Relaxed structures from a DFT study of P on N's site at the intrinsic stacking fault on (111) in AlN (F-43m)

They can include metastable forms, forms that only their symmetry keeps from distorting, and reference structures, such as a clean host or a free molecule. Many lattices were held, and may come from another functional. Learned potentials proposed many of the starting structures, and made any amorphous part.

A periodic cell with the fault and a point defect at one site (132 Al, 131 N and 1 P atoms), relaxed in r2SCAN:
264
Lattice="9.2651 -5.3492 0 0 10.6984 0 0 0 27.6933" pbc="T T T"
Al 4.633 -2.675 0.018
Al 7.721 -2.675 0.017
Al 0.002 0 0.015
Al 3.089 0 0.015
Al 6.178 0 0.017
Al 1.546 2.674 0.015
Al 4.635 2.675 0.017
Al 7.723 2.674 0.017
Al 0.001 5.348 0.017
Al 3.09 5.348 0.017
Al 6.178 5.349 0.017
Al 1.546 8.022 0.017
N 4.633 -2.675 1.908
N 7.721 -2.674 1.907
N 0.002 0 1.905
N 3.089 0 1.905
N 6.178 0 1.908
N 1.545 2.674 1.905
N 4.635 2.675 1.907
N 7.723 2.674 1.907
N 0.001 5.348 1.908
N 3.09 5.348 1.908
N 6.178 5.35 1.907
N 1.545 8.022 1.907
Al 6.177 -3.566 2.533
Al 1.545 -0.893 2.529
Al 4.633 -0.891 2.53
Al 7.721 -0.891 2.533
Al 0.001 1.783 2.529
Al 3.09 1.783 2.529
Al 6.179 1.783 2.533
Al 1.545 4.456 2.53
Al 4.635 4.458 2.533
Al 7.723 4.458 2.53
Al 0.001 7.13 2.533
Al 3.09 7.13 2.533
N 6.175 -3.565 4.424
N 1.545 -0.893 4.418
N 4.631 -0.891 4.42
N 7.72 -0.891 4.424
N 0 1.783 4.418
N 3.09 1.783 4.418
N 6.18 1.784 4.424
N 1.545 4.454 4.42
N 4.636 4.458 4.424
N 7.724 4.459 4.42
N 0.001 7.129 4.424
N 3.089 7.129 4.424
Al 7.721 -4.457 5.044
Al 6.173 -1.781 5.048
Al 1.545 0.891 5.04
Al 4.634 0.892 5.044
Al 0 3.566 5.044
Al 3.091 3.566 5.044
Al 6.182 3.568 5.048
Al 1.545 6.235 5.048
Al 0.002 8.914 5.044
Al 3.089 8.914 5.045
Al 7.722 0.891 5.054
Al 4.634 6.24 5.054
N 7.72 -4.454 6.934
N 6.167 -1.778 6.937
N 9.262 -1.784 6.934
N 1.545 0.891 6.928
N 4.635 0.895 6.934
N 7.722 0.891 6.948
N 3.093 3.566 6.934
N 6.188 3.572 6.937
N 1.545 6.229 6.937
N 4.633 6.24 6.948
N 0.003 8.912 6.934
N 3.087 8.912 6.934
Al 3.091 -0.001 7.549
Al 1.545 2.676 7.549
Al -0.001 10.697 7.549
Al 4.629 -2.673 7.571
Al 7.711 -2.669 7.551
Al 6.174 0.003 7.571
Al 4.644 2.681 7.551
Al 7.726 2.676 7.571
Al 0 5.344 7.571
Al 3.09 5.344 7.571
Al 6.181 5.352 7.571
Al 1.545 8.011 7.551
N 7.698 -2.661 9.433
N 0 -0.001 9.436
N 3.09 -0.001 9.436
N 1.545 2.675 9.436
N 4.657 2.688 9.433
N 1.545 7.996 9.433
N 6.17 0.006 9.466
N 7.731 2.678 9.466
N -0.001 5.34 9.466
N 3.091 5.339 9.466
N 6.185 5.355 9.466
N 4.624 8.027 9.466
Al 9.239 -3.551 10.023
Al 3.116 1.798 10.023
Al 1.545 9.776 10.023
Al 6.172 -3.559 10.09
Al 4.625 -0.887 10.095
Al 7.712 -0.89 10.09
Al 6.183 1.79 10.09
Al 1.545 4.448 10.095
Al 4.643 4.459 10.09
Al 7.73 4.462 10.095
Al 0.004 7.123 10.09
Al 3.086 7.123 10.09
N 9.225 -3.543 11.894
N 3.13 1.806 11.894
N 1.545 9.76 11.894
N 6.17 -3.556 11.985
N 4.62 -0.884 11.997
N 7.709 -0.891 11.985
N 6.185 1.793 11.985
N 1.545 4.442 11.997
N 4.646 4.458 11.985
N 7.735 4.465 11.997
N 0.006 7.121 11.985
N 3.084 7.121 11.985
Al 1.545 0.891 12.315
Al 7.721 -4.444 12.613
Al 6.166 -1.776 12.622
Al 9.253 -1.79 12.613
Al 4.634 0.905 12.613
Al 7.722 0.891 12.61
Al 3.101 3.559 12.613
Al 6.189 3.573 12.622
Al 1.545 6.227 12.622
Al 4.633 6.24 12.61
Al 0.012 8.908 12.613
Al 3.077 8.908 12.613
N 6.157 -1.772 14.514
N 9.211 -1.722 14.508
P 1.545 0.891 14.5
N 4.713 0.908 14.508
N 7.721 0.891 14.495
N 9.24 3.488 14.508
N 3.144 3.627 14.508
N 6.198 3.578 14.514
N 1.545 6.217 14.514
N 4.633 6.241 14.495
N 7.641 6.257 14.508
N 3.114 8.838 14.508
Al 4.612 -0.879 15.13
Al 7.68 -0.855 15.131
Al 9.255 1.729 15.131
Al 6.229 1.801 15.131
Al 1.545 4.433 15.13
Al 4.675 4.494 15.131
Al 7.743 4.47 15.13
Al 3.1 7.078 15.131
Al 6.125 7.15 15.131
Al 9.035 -3.433 15.233
Al 3.319 1.916 15.233
Al 1.545 9.541 15.233
N 4.624 -0.887 17.025
N 7.711 -0.884 17.022
N 6.19 1.788 17.022
N 9.264 1.769 17.022
N 1.545 4.447 17.025
N 4.644 4.466 17.022
N 7.731 4.463 17.025
N 3.091 7.119 17.022
N 6.165 7.137 17.022
N 9.216 -3.538 17.088
N 3.139 1.812 17.088
N 1.545 9.749 17.088
Al 6.171 -1.78 17.641
Al 1.545 0.891 17.596
Al 7.721 0.891 17.65
Al 6.183 3.569 17.641
Al 1.545 6.234 17.641
Al 4.633 6.241 17.65
Al 9.256 -1.761 17.672
Al 4.658 0.889 17.672
Al 9.251 3.546 17.672
Al 3.099 3.588 17.672
Al 7.697 6.238 17.672
Al 3.104 8.895 17.672
N 6.179 -1.784 19.536
N 1.545 0.891 19.516
N 7.722 0.891 19.542
N 6.176 3.565 19.536
N 1.545 6.243 19.536
N 4.633 6.24 19.542
N 4.643 0.887 19.555
N 0 3.577 19.555
N 3.09 3.576 19.555
N 9.257 3.559 19.555
N 7.712 6.236 19.555
N 3.098 8.909 19.555
Al 4.64 -2.677 20.174
Al 7.722 -2.675 20.17
Al 0.004 0.001 20.16
Al 3.087 0.001 20.16
Al 6.183 -0.005 20.174
Al 1.545 2.671 20.16
Al 4.634 2.674 20.17
Al 7.715 2.672 20.174
Al 6.172 5.344 20.174
Al 0.002 5.356 20.174
Al 3.088 5.356 20.174
Al 1.545 8.023 20.17
N 4.636 -2.676 22.063
N 7.722 -2.675 22.06
N 0.002 0 22.054
N 3.088 0 22.054
N 6.18 -0.002 22.063
N 1.545 2.673 22.054
N 4.634 2.674 22.06
N 7.719 2.673 22.062
N 6.176 5.347 22.063
N 0.002 5.352 22.063
N 3.089 5.352 22.062
N 1.545 8.023 22.06
Al 6.179 -3.568 22.686
Al 1.545 -0.891 22.681
Al 4.633 -0.891 22.683
Al 7.724 -0.892 22.686
Al 0.002 1.782 22.681
Al 3.089 1.782 22.681
Al 6.177 1.782 22.686
Al 1.545 4.456 22.683
Al 4.632 4.457 22.686
Al 7.723 4.458 22.683
Al 0.001 7.134 22.686
Al 3.09 7.133 22.686
N 6.178 -3.567 24.575
N 1.546 -0.892 24.571
N 4.633 -0.891 24.573
N 7.722 -0.892 24.575
N 0.001 1.783 24.571
N 3.089 1.782 24.571
N 6.178 1.782 24.575
N 1.546 4.456 24.573
N 4.634 4.457 24.575
N 7.723 4.458 24.573
N 0.001 7.132 24.575
N 3.09 7.132 24.575
Al 7.723 -4.458 25.197
Al 3.089 -1.783 25.197
Al 6.177 -1.783 25.197
Al 1.545 0.891 25.195
Al 4.633 0.891 25.197
Al 7.722 0.891 25.198
Al 0.001 3.565 25.197
Al 3.09 3.565 25.197
Al 6.179 3.566 25.197
Al 1.546 6.239 25.197
Al 4.634 6.24 25.198
Al 0.002 8.915 25.197
N 7.722 -4.458 27.086
N 3.089 -1.784 27.086
N 6.177 -1.783 27.087
N 1.546 0.891 27.084
N 4.634 0.891 27.086
N 7.722 0.891 27.087
N 0.001 3.565 27.086
N 3.09 3.565 27.086
N 6.179 3.566 27.087
N 1.546 6.239 27.087
N 4.634 6.24 27.087
N 0.002 8.915 27.086

A periodic cell with the fault and a point defect at one site (132 Al, 131 N and 1 P atoms), relaxed in r2SCAN:
264
Lattice="9.2651 -5.3492 0 0 10.6984 0 0 0 27.6933" pbc="T T T"
Al 4.634 -2.674 0.023
Al 7.722 -2.676 0.023
Al 3.089 0.001 0.025
Al 6.178 -0.001 0.022
Al 1.545 2.674 0.025
Al 4.632 2.674 0.025
Al 7.721 2.673 0.023
Al 0.002 5.349 0.023
Al 6.176 5.349 0.023
Al 3.089 5.35 0.022
Al 1.545 8.024 0.023
Al 0 10.697 0.022
N 4.633 -2.675 1.914
N 7.722 -2.676 1.914
N 3.089 0 1.916
N 6.178 -0.001 1.913
N 1.545 2.674 1.916
N 4.633 2.674 1.916
N 7.721 2.674 1.914
N 0.001 5.349 1.914
N 3.089 5.35 1.913
N 6.177 5.349 1.914
N 1.544 8.024 1.914
N 0 10.697 1.913
Al 6.177 -3.567 2.539
Al 1.544 -0.892 2.539
Al 4.633 -0.892 2.539
Al 7.722 -0.892 2.539
Al 0.001 1.782 2.539
Al 3.089 1.783 2.54
Al 6.177 1.782 2.539
Al 1.545 4.457 2.539
Al 4.633 4.457 2.539
Al 7.721 4.457 2.539
Al 0.001 7.132 2.538
Al 3.089 7.133 2.539
N 6.177 -3.567 4.429
N 1.544 -0.892 4.43
N 4.633 -0.892 4.429
N 7.721 -0.892 4.429
N 0 1.782 4.429
N 3.089 1.783 4.431
N 6.177 1.782 4.429
N 1.545 4.457 4.429
N 4.633 4.457 4.429
N 7.721 4.457 4.43
N 0 7.132 4.429
N 3.089 7.132 4.43
Al 7.721 -4.458 5.054
Al 3.089 -1.783 5.054
Al 6.177 -1.784 5.054
Al 1.544 0.891 5.054
Al 4.633 0.891 5.054
Al 7.721 0.891 5.054
Al 0.001 3.565 5.054
Al 3.089 3.566 5.054
Al 6.177 3.565 5.054
Al 1.545 6.24 5.054
Al 4.633 6.24 5.054
Al 0.001 8.915 5.054
N 7.722 -4.457 6.944
N 6.176 -1.784 6.944
N 1.544 0.89 6.944
N 4.633 0.89 6.944
N 7.72 0.892 6.943
N 0 3.566 6.944
N 3.089 3.565 6.944
N 6.178 3.565 6.944
N 1.544 6.238 6.944
N 4.634 6.238 6.944
N 0.002 8.914 6.944
N 3.089 8.914 6.945
Al 7.719 -2.674 7.568
Al 0 -0.001 7.568
Al 3.089 -0.001 7.567
Al 6.177 -0.001 7.568
Al 9.263 0 7.568
Al 1.545 2.674 7.567
Al 4.633 2.674 7.567
Al 7.723 2.675 7.568
Al 3.089 5.349 7.568
Al 6.179 5.349 7.568
Al 1.545 8.02 7.568
Al 4.633 8.02 7.568
N 7.716 -2.672 9.457
N 0.001 -0.001 9.459
N 3.089 -0.002 9.458
N 6.177 -0.001 9.459
N 9.259 0.001 9.457
N 1.544 2.674 9.458
N 4.634 2.674 9.458
N 7.726 2.677 9.457
N 3.089 5.348 9.459
N 6.183 5.35 9.457
N 1.545 8.016 9.457
N 4.632 8.016 9.457
Al 6.177 -3.567 10.089
Al 9.258 -3.563 10.076
Al 4.633 -0.901 10.076
Al 7.72 -0.892 10.091
Al 3.089 1.782 10.08
Al 6.184 1.786 10.076
Al 1.537 4.461 10.076
Al 4.64 4.461 10.076
Al 7.723 4.457 10.091
Al 0 7.131 10.089
Al 3.089 7.129 10.091
Al 1.544 9.797 10.076
N 9.25 -3.561 11.961
N 4.635 -0.91 11.961
N 7.721 -0.893 11.986
N 3.089 1.782 11.985
N 6.193 1.788 11.961
N 1.531 4.467 11.961
N 4.646 4.467 11.961
N 7.721 4.456 11.986
N 0 7.131 11.982
N 3.089 7.131 11.986
N 6.177 7.131 11.982
N 1.542 9.789 11.962
Al 3.089 -1.782 12.612
Al 6.18 -1.788 12.613
Al 1.513 0.872 12.554
Al 4.665 0.872 12.554
Al 7.725 0.89 12.613
Al 0.002 3.564 12.612
Al 3.089 3.601 12.554
Al 6.176 3.564 12.612
Al 9.263 3.562 12.613
Al 1.543 6.243 12.613
Al 4.634 6.243 12.613
Al 7.717 6.239 12.613
N 1.5 0.865 14.413
N 4.678 0.865 14.413
N 3.089 3.616 14.413
N 3.089 -1.769 14.505
N 6.186 -1.787 14.497
N 7.729 0.885 14.497
N 0.014 3.558 14.506
N 6.164 3.558 14.505
N 9.257 3.562 14.497
N 1.546 6.248 14.497
N 4.632 6.249 14.497
N 7.714 6.234 14.497
Al 3.089 1.782 14.798
Al 6.177 -3.567 15.116
Al 4.645 -0.887 15.119
Al 7.731 -0.898 15.118
Al 0 1.768 15.119
Al 6.178 1.768 15.119
Al 1.556 4.464 15.119
Al 4.622 4.464 15.119
Al 7.712 4.451 15.118
Al 0.001 7.131 15.116
Al 3.089 7.142 15.118
Al 1.533 9.812 15.119
N 6.177 -3.567 17.002
N 9.186 -3.586 17.013
N 4.689 -0.951 17.013
N 7.743 -0.905 17.008
P 3.088 1.783 16.998
N 6.256 1.763 17.013
N 7.7 4.444 17.008
N 1.521 4.535 17.013
N 4.657 4.535 17.013
N 0 7.132 17.002
N 3.089 7.156 17.008
N 1.489 9.747 17.013
Al 3.089 -1.76 17.624
Al 6.222 -1.817 17.632
Al 7.772 0.868 17.632
Al 9.22 3.533 17.632
Al 0.022 3.553 17.624
Al 6.156 3.553 17.624
Al 7.67 6.217 17.632
Al 1.539 6.296 17.632
Al 4.639 6.295 17.632
Al 1.319 0.761 17.745
Al 4.858 0.761 17.745
Al 3.089 3.826 17.745
N 3.089 -1.769 19.523
N 6.197 -1.789 19.532
N 7.737 0.877 19.532
N 0.013 3.558 19.523
N 6.164 3.558 19.523
N 9.245 3.56 19.532
N 7.706 6.226 19.532
N 1.55 6.261 19.532
N 4.628 6.261 19.532
N 1.496 0.863 19.613
N 4.681 0.863 19.612
N 3.089 3.622 19.613
Al 4.637 -2.657 20.157
Al 7.735 -2.687 20.157
Al 3.089 0.001 20.174
Al 6.218 -0.024 20.208
Al 1.546 2.673 20.174
Al 4.632 2.673 20.174
Al 7.708 2.662 20.157
Al 0.018 5.343 20.157
Al 6.16 5.343 20.157
Al 9.225 5.325 20.208
Al 3.089 5.396 20.208
Al 1.541 8.041 20.157
N 4.634 -2.666 22.051
N 7.728 -2.68 22.052
N 3.089 0 22.069
N 6.195 -0.011 22.085
N 1.545 2.674 22.069
N 4.633 2.674 22.069
N 7.715 2.669 22.051
N 0.009 5.346 22.052
N 6.169 5.346 22.052
N 9.248 5.339 22.085
N 3.089 5.369 22.085
N 1.543 8.032 22.052
Al 6.177 -3.566 22.675
Al 1.542 -0.889 22.69
Al 4.636 -0.889 22.69
Al 7.737 -0.901 22.692
Al 0.002 1.779 22.691
Al 3.089 1.783 22.692
Al 6.176 1.779 22.69
Al 7.706 4.448 22.692
Al 1.549 4.458 22.691
Al 4.629 4.458 22.69
Al 0.001 7.132 22.675
Al 3.089 7.15 22.692
N 6.177 -3.566 24.568
N 1.544 -0.891 24.58
N 4.634 -0.891 24.58
N 7.728 -0.896 24.579
N 0 1.782 24.58
N 3.089 1.783 24.582
N 6.178 1.781 24.58
N 1.546 4.458 24.58
N 4.632 4.458 24.58
N 7.715 4.453 24.58
N 0.001 7.132 24.568
N 3.089 7.14 24.58
Al 3.089 -1.779 25.205
Al 6.18 -1.784 25.199
Al 1.545 0.891 25.204
Al 4.633 0.891 25.204
Al 7.724 0.89 25.199
Al 0.004 3.564 25.205
Al 3.089 3.566 25.204
Al 6.174 3.564 25.205
Al 9.263 3.565 25.199
Al 1.545 6.243 25.199
Al 4.633 6.243 25.199
Al 7.719 6.239 25.2
N 3.089 -1.782 27.094
N 6.179 -1.784 27.09
N 1.545 0.891 27.094
N 4.633 0.891 27.094
N 7.723 0.89 27.09
N 0.002 3.565 27.094
N 3.089 3.566 27.094
N 6.176 3.565 27.094
N 1.545 6.242 27.09
N 4.633 6.242 27.09
N 7.72 6.24 27.09
N 0 8.914 27.09

A periodic cell with the fault and a point defect at one site (132 Al, 131 N and 1 P atoms), relaxed in r2SCAN:
264
Lattice="9.2651 -5.3492 0 0 10.6984 0 0 0 27.6933" pbc="T T T"
Al 7.719 -2.673 0.013
Al 0 0.001 0.01
Al 3.087 0 0.01
Al 6.175 0.001 0.011
Al 9.263 0.001 0.013
Al 1.543 2.675 0.01
Al 4.632 2.675 0.01
Al 7.721 2.676 0.013
Al 3.087 5.348 0.011
Al 6.177 5.35 0.013
Al 1.543 8.023 0.013
Al 4.632 8.023 0.014
N 7.718 -2.673 1.905
N 0.002 0.002 1.9
N 3.088 -0.001 1.9
N 6.173 0.002 1.9
N 9.262 0.001 1.905
N 1.542 2.675 1.9
N 4.633 2.675 1.9
N 7.722 2.676 1.904
N 3.087 5.347 1.9
N 6.178 5.35 1.904
N 1.544 8.021 1.904
N 4.632 8.021 1.905
Al 6.176 -3.566 2.534
Al 9.263 -3.565 2.524
Al 4.631 -0.893 2.524
Al 7.716 -0.889 2.527
Al 3.087 1.783 2.52
Al 6.177 1.784 2.524
Al 1.542 4.458 2.524
Al 4.633 4.458 2.524
Al 7.725 4.461 2.527
Al -0.001 7.133 2.534
Al 3.088 7.127 2.527
Al 1.544 9.806 2.524
N 6.177 -3.566 4.428
N 9.263 -3.563 4.415
N 4.63 -0.895 4.415
N 7.711 -0.886 4.417
N 3.088 1.783 4.41
N 6.178 1.786 4.415
N 1.54 4.457 4.415
N 4.636 4.457 4.414
N 7.73 4.463 4.416
N 0 7.132 4.427
N 3.088 7.121 4.417
N 1.546 9.803 4.414
Al 9.254 -1.777 5.031
Al 1.542 0.89 5.031
Al 4.634 0.89 5.031
Al 3.088 3.568 5.031
Al 6.187 3.572 5.031
Al 3.088 8.903 5.031
Al 7.724 -4.455 5.052
Al 6.173 -1.782 5.052
Al 7.718 0.894 5.052
Al 1.543 6.237 5.052
Al 4.633 6.236 5.052
Al 0.004 8.917 5.052
N 7.727 -4.453 6.946
N 6.17 -1.781 6.946
N 9.243 -1.771 6.915
N 1.544 0.891 6.921
N 4.633 0.891 6.921
N 7.715 0.896 6.946
N 3.089 3.566 6.921
N 6.199 3.579 6.915
N 1.543 6.233 6.946
N 4.635 6.233 6.946
N 0.008 8.917 6.946
N 3.089 8.889 6.915
Al 3.089 -0.032 7.51
Al 1.518 2.69 7.51
Al 4.661 2.69 7.51
Al 7.717 -2.669 7.571
Al 0.005 0.002 7.573
Al 6.172 0.002 7.573
Al 9.258 0.001 7.57
Al 7.726 2.68 7.57
Al 3.089 5.343 7.573
Al 6.185 5.35 7.57
Al 1.547 8.016 7.571
Al 4.63 8.016 7.571
N 3.089 -0.049 9.386
N 1.504 2.698 9.386
N 4.676 2.699 9.385
N 7.718 -2.669 9.465
N 0.006 0.002 9.471
N 6.173 0.002 9.471
N 9.259 0 9.465
N 7.727 2.68 9.465
N 3.09 5.343 9.471
N 6.185 5.35 9.465
N 1.548 8.016 9.465
N 4.631 8.016 9.465
Al 3.09 1.783 9.795
Al 6.178 -3.566 10.09
Al 9.263 -3.564 10.094
Al 4.633 -0.896 10.094
Al 7.719 -0.89 10.102
Al 6.181 1.785 10.094
Al 1.541 4.459 10.094
Al 4.638 4.459 10.094
Al 7.725 4.459 10.102
Al 0.001 7.132 10.091
Al 3.089 7.128 10.102
Al 1.546 9.802 10.094
N 6.178 -3.566 11.984
N 9.183 -3.572 11.998
N 4.679 -0.962 11.998
N 7.734 -0.899 12.002
P 3.09 1.783 11.978
N 6.26 1.778 11.998
N 1.508 4.531 11.998
N 4.672 4.531 11.998
N 7.71 4.45 12.002
N 0 7.131 11.984
N 3.089 7.145 12.002
N 1.5 9.736 11.998
Al 3.089 -1.772 12.635
Al 6.214 -1.821 12.629
Al 7.772 0.878 12.629
Al 9.23 3.528 12.629
Al 0.012 3.559 12.635
Al 6.167 3.559 12.635
Al 7.671 6.227 12.629
Al 1.531 6.29 12.629
Al 4.648 6.29 12.629
Al 1.314 0.757 12.715
Al 4.865 0.757 12.715
Al 3.09 3.833 12.716
N 3.089 -1.778 14.525
N 6.187 -1.791 14.519
N 7.733 0.887 14.519
N 0.006 3.563 14.524
N 6.173 3.563 14.524
N 9.257 3.558 14.519
N 7.71 6.236 14.519
N 1.543 6.252 14.519
N 4.636 6.252 14.519
N 1.496 0.862 14.575
N 4.683 0.862 14.574
N 3.09 3.623 14.576
Al 6.178 -3.567 15.146
Al 7.725 -0.894 15.14
Al 3.089 1.783 15.08
Al 7.719 4.456 15.14
Al 0.001 7.132 15.146
Al 3.089 7.135 15.14
Al 9.243 -3.563 15.164
Al 4.641 -0.914 15.165
Al 6.2 1.787 15.164
Al 1.53 4.475 15.165
Al 4.649 4.475 15.165
Al 1.537 9.785 15.165
N 6.177 -3.566 17.028
N 9.256 -3.561 17.039
N 4.634 -0.903 17.039
N 7.719 -0.89 17.025
N 3.089 1.783 16.991
N 6.187 1.788 17.039
N 1.535 4.463 17.04
N 4.643 4.463 17.04
N 7.724 4.459 17.025
N 0.001 7.132 17.028
N 3.089 7.129 17.025
N 1.545 9.795 17.039
Al 6.18 -1.785 17.649
Al 1.548 0.893 17.626
Al 4.63 0.893 17.627
Al 7.724 0.891 17.649
Al 3.089 3.562 17.627
Al 9.264 3.564 17.649
Al 1.544 6.243 17.649
Al 4.634 6.243 17.649
Al 7.719 6.24 17.649
Al 9.26 -1.78 17.652
Al 6.183 3.569 17.652
Al 3.089 8.909 17.652
N 7.72 -4.458 19.538
N 6.178 -1.784 19.539
N 9.263 -1.781 19.541
N 1.546 0.893 19.524
N 4.631 0.892 19.525
N 7.723 0.891 19.539
N 3.089 3.564 19.525
N 6.18 3.567 19.541
N 1.544 6.242 19.539
N 4.633 6.242 19.539
N 0 8.914 19.539
N 3.089 8.913 19.54
Al 4.633 -2.675 20.165
Al 7.721 -2.675 20.165
Al 0.003 0.002 20.157
Al 3.089 0.001 20.154
Al 6.175 0.002 20.158
Al 1.545 2.674 20.154
Al 4.632 2.674 20.154
Al 7.722 2.675 20.165
Al 0.001 5.35 20.165
Al 3.089 5.346 20.157
Al 6.177 5.35 20.165
Al 1.544 8.024 20.165
N 0.001 0.001 22.05
N 3.088 0.001 22.047
N 1.544 2.675 22.047
N 4.632 2.674 22.047
N 3.088 5.348 22.05
N 4.633 -2.675 22.055
N 7.72 -2.674 22.055
N 6.175 0.001 22.05
N 7.721 2.675 22.055
N 6.177 5.35 22.055
N 0 5.35 22.055
N 1.544 8.024 22.055
Al 6.177 -3.566 22.68
Al 1.545 -0.891 22.676
Al 4.632 -0.891 22.676
Al 7.719 -0.89 22.678
Al 0.001 1.784 22.676
Al 3.088 1.783 22.673
Al 6.176 1.784 22.676
Al 1.544 4.457 22.676
Al 4.632 4.457 22.676
Al 7.722 4.459 22.677
Al 0 7.133 22.68
Al 3.088 7.131 22.678
N 6.176 -3.566 24.57
N 1.544 -0.891 24.566
N 4.631 -0.891 24.567
N 7.719 -0.89 24.568
N 0 1.784 24.566
N 3.088 1.783 24.564
N 6.176 1.784 24.567
N 1.543 4.458 24.567
N 4.632 4.457 24.566
N 7.721 4.459 24.568
N -0.001 7.133 24.57
N 3.088 7.131 24.568
Al 7.721 -4.457 25.192
Al 3.088 -1.783 25.191
Al 6.175 -1.782 25.192
Al 9.264 -1.782 25.191
Al 1.544 0.892 25.189
Al 4.631 0.892 25.19
Al 7.72 0.893 25.192
Al 3.088 3.566 25.189
Al 6.177 3.567 25.191
Al 1.543 6.24 25.192
Al 4.632 6.24 25.192
Al 0 8.916 25.192
N 7.72 -4.456 27.082
N 6.175 -1.782 27.082
N 9.263 -1.782 27.082
N 1.544 0.892 27.079
N 4.631 0.892 27.079
N 7.719 0.893 27.082
N 3.087 3.566 27.079
N 6.177 3.567 27.082
N 1.543 6.24 27.082
N 4.632 6.24 27.082
N 0 8.916 27.082
N 3.087 8.914 27.082
